Relaxed crystal structures

TiO2 (Pbca), relaxed in HSE06+D3:
{"group": "Pbca", "cell": {"a": 9.241, "b": 4.893, "c": 4.738}, "sites": [["Ti", "8c", 0.8852, 0.041, 0.2521], ["O", "8c", 0.7897, 0.3777, 0.141], ["O", "8c", 0.9748, 0.7372, 0.4961]]}

TiO2 (Pbca), relaxed in HSE06+D3:
{"group": "Pbca", "cell": {"a": 9.387, "b": 4.813, "c": 4.931}, "sites": [["Ti", "8c", 0.1392, 0.0509, 0.1568], ["O", "8c", 0.0328, 0.3317, 0.3304], ["O", "8c", 0.2208, 0.7551, 0.4112]]}

TiO2 (Pbcn), relaxed in HSE06+D3:
{"group": "Pbcn", "cell": {"a": 4.505, "b": 5.442, "c": 4.85}, "sites": [["Ti", "4c", 0, 0.1746, 0.25], ["O", "8d", 0.2711, 0.3832, 0.4195]]}

TeO2 (Pbca), relaxed in HSE06+D3:
{"group": "Pbca", "cell": {"a": 13.621, "b": 5.117, "c": 5.188}, "sites": [["Te", "8c", 0.8723, 0.0779, 0.1843], ["O", "8c", 0.792, 0.3309, 0.0134], ["O", "8c", 1.0475, 0.6731, 0.6396]]}

SnO2 (Pbca), relaxed in HSE06+D3:
{"group": "Pbca", "cell": {"a": 9.912, "b": 5.118, "c": 5.033}, "sites": [["Sn", "8c", 0.8824, 0.0307, 0.271], ["O", "8c", 0.7907, 0.3695, 0.1367], ["O", "8c", 0.977, 0.7404, 0.5062]]}

PoO2 (Pbca), relaxed in HSE06+D3:
{"group": "Pbca", "cell": {"a": 11.368, "b": 5.581, "c": 5.368}, "sites": [["Po", "8c", 0.8835, 0.0582, 0.2672], ["O", "8c", 0.7918, 0.3534, 0.117], ["O", "8c", 0.9988, 0.7381, 0.5153]]}

CeO2 (Fm-3m), no spin, relaxed in HSE06+D3:
{"group": "Fm-3m", "cell": {"a": 5.355}, "sites": [["Ce", "4a", 0, 0, 0], ["O", "8c", 0.25, 0.25, 0.25]]}

TiO2 (I41/amd), relaxed in HSE06+D3:
{"group": "I4_1/amd", "origin": 2, "cell": {"a": 3.746, "c": 9.47}, "sites": [["Ti", "4a", 0, 0.75, 0.125], ["O", "8e", 0, 0.25, 0.0827]]}

TiO2 (P21/c), relaxed in HSE06+D3:
{"group": "P2_1/c", "cell": {"a": 4.746, "b": 4.826, "c": 4.959, "beta": 99.83}, "sites": [["Ti", "4e", 0.2778, 0.053, 0.2122], ["O", "4e", 0.0662, 0.3281, 0.3466], ["O", "4e", 0.4443, 0.7585, 0.47]]}
